Relaxed surfaces of BaCuSi (P63/mmc)

Miller indices refer to the conventional cell with roughly a = 4.2 Å, c = 9.5 Å. A slab's termination, or an adsorbate's site, needn't be the most stable one. Unless it was free, the lattice is the bulk crystal's, which may come from another functional.

A (10-13) slab (20 Ba, 20 Cu and 20 Si atoms), relaxed in r2SCAN+rVV10:
60
Lattice="8.3114 0 0 2.0778 14.6729 0 0 0 27.9853" pbc="T T F"
Ba 8.313 4.009 7.842
Si 8.311 7.083 8.385
Cu 2.028 6.002 9.021
Cu 6.283 6.002 9.019
Ba 2.013 9.637 9.079
Ba 6.298 9.634 9.079
Si 4.156 4.715 9.243
Cu 2.082 12.809 9.585
Cu 6.23 12.787 9.603
Si 4.152 12.069 10.162
Si 8.316 12.093 10.167
Ba 2.108 0.827 10.286
Ba 6.198 0.834 10.286
Si 2.083 4.238 10.558
Si 6.228 4.239 10.558
Cu 4.155 3.338 11.218
Cu 8.311 3.277 11.188
Ba 8.31 6.828 11.704
Cu 4.156 10.226 11.671
Cu 8.312 10.261 11.699
Ba 4.161 6.902 11.833
Si 2.072 9.318 12.506
Si 6.241 9.33 12.512
Si 8.311 1.545 12.799
Si 4.154 1.582 12.815
Ba 2.079 12.784 12.855
Ba 6.231 12.807 12.868
Cu 2.081 0.625 13.713
Cu 6.229 0.623 13.71
Ba 2.078 4.08 13.993
Ba 6.234 4.08 13.993
Cu 2.075 7.535 14.272
Cu 6.238 7.538 14.275
Ba 4.154 10.049 15.131
Ba 8.313 10.026 15.118
Si 4.156 6.615 15.187
Si 8.313 6.578 15.17
Si 4.161 13.515 15.48
Si 8.304 13.503 15.473
Ba 8.306 1.258 16.153
Ba 4.157 1.332 16.281
Cu 2.077 12.607 16.314
Cu 6.233 12.572 16.286
Cu 8.312 4.822 16.767
Cu 4.156 4.883 16.797
Si 2.073 3.922 17.428
Si 6.239 3.921 17.427
Ba 2.048 7.333 17.699
Ba 6.269 7.326 17.7
Si 6.229 10.74 17.818
Si 2.082 10.764 17.823
Cu 4.152 10.025 18.4
Cu 8.315 10.046 18.383
Si 8.312 3.445 18.742
Ba 4.221 13.196 18.906
Ba 8.247 13.199 18.906
Cu 2.128 2.158 18.965
Cu 6.184 2.159 18.966
Si 4.156 1.078 19.601
Ba 4.154 4.151 20.144

A (10-13) slab (10 Ba, 10 Cu and 10 Si atoms), relaxed in r2SCAN+rVV10 with the first 10 atoms held:
30
Lattice="4.1557 0 0 2.0778 14.6729 0 0 0 27.7822" pbc="T T F"
Si 4.156 6.812 11.759
Cu 2.078 5.929 12.571
Ba 2.078 9.376 12.774
Cu 2.078 12.824 12.977
Si 4.156 11.941 13.79
Ba 2.078 0.716 13.993
Si 2.078 4.163 14.196
Cu 4.156 3.281 15.008
Ba 4.156 6.728 15.211
Cu 4.156 10.176 15.414
Ba 4.156 0.495 7.978
Cu 4.156 3.506 8.394
Si 2.078 2.75 8.917
Ba 2.078 6.171 9.104
Si 2.078 9.411 9.573
Cu 4.156 8.575 10.091
Ba 4.156 12.059 10.407
Cu 2.078 0.854 10.455
Si 2.078 14.574 11.263
Ba 4.156 3.397 11.633
Ba 2.078 12.703 16.339
Si 2.078 9.276 16.361
Si 4.156 1.523 16.616
Cu 2.078 0.599 17.35
Ba 2.078 3.932 17.786
Cu 2.078 7.555 17.978
Si 4.156 6.782 18.42
Si 4.156 13.516 18.858
Ba 4.156 10.077 18.954
Cu 2.078 13.027 19.55

A (10-12) slab (10 Ba, 10 Cu and 10 Si atoms), relaxed in r2SCAN+rVV10:
30
Lattice="4.1557 0 0 0 12.2692 0 0 0 28.4296" pbc="T T F"
Cu 2.078 1.235 8.196
Si 0 7.426 8.228
Ba 0 4.097 8.269
Ba 2.078 10.216 8.256
Cu 2.078 6.724 8.789
Si 0 0.657 8.879
Si 2.078 5.336 10.691
Cu 0 11.466 10.75
Ba 2.078 1.964 11.336
Ba 0 8.097 11.387
Cu 0 4.63 11.749
Si 2.078 10.769 11.754
Si 0 3.237 13.72
Cu 2.078 9.363 13.74
Ba 2.078 5.935 14.215
Ba 0 12.07 14.215
Cu 2.078 2.507 14.69
Si 0 8.633 14.71
Si 2.078 1.101 16.676
Cu 0 7.24 16.68
Ba 0 3.773 17.043
Ba 2.078 9.906 17.094
Cu 0 0.404 17.68
Si 2.078 6.535 17.739
Cu 2.078 5.147 19.64
Si 0 11.213 19.551
Ba 2.078 1.654 20.173
Si 0 4.445 20.202
Ba 0 7.773 20.16
Cu 2.078 10.636 20.233

A (11-24) slab (14 Ba, 14 Cu and 14 Si atoms), relaxed in r2SCAN+rVV10:
42
Lattice="7.1979 0 0 0 12.9538 0 0 0 25.3626" pbc="T T F"
Ba 7.135 0.171 7.808
Ba 0.063 6.648 7.808
Si 1.109 3.383 8.13
Si 6.089 9.86 8.13
Cu 6.07 3.095 8.25
Cu 1.127 9.572 8.25
Ba 3.632 5.154 9.429
Ba 3.566 11.631 9.429
Si 4.659 1.833 9.547
Cu 2.322 1.924 9.452
Si 2.539 8.31 9.547
Cu 4.876 8.401 9.452
Si 1.183 0.538 11.013
Cu 5.957 0.508 11.03
Cu 1.241 6.985 11.03
Si 6.015 7.015 11.013
Ba 7.165 3.829 11.224
Ba 0.033 10.305 11.224
Ba 3.599 2.477 12.681
Si 2.42 5.716 12.681
Cu 4.789 5.716 12.681
Ba 3.599 8.954 12.681
Cu 2.409 12.193 12.681
Si 4.778 12.193 12.681
Ba 0.033 1.126 14.139
Ba 7.165 7.603 14.139
Cu 1.241 4.447 14.333
Si 6.015 4.417 14.349
Si 1.183 10.894 14.349
Cu 5.957 10.924 14.333
Si 2.539 3.122 15.816
Si 4.659 9.599 15.816
Cu 4.876 3.031 15.911
Ba 3.632 6.278 15.933
Cu 2.322 9.508 15.911
Ba 3.566 12.755 15.933
Cu 1.127 1.86 17.112
Cu 6.07 8.337 17.112
Si 6.089 1.572 17.233
Si 1.109 8.049 17.233
Ba 0.063 4.784 17.554
Ba 7.135 11.261 17.554
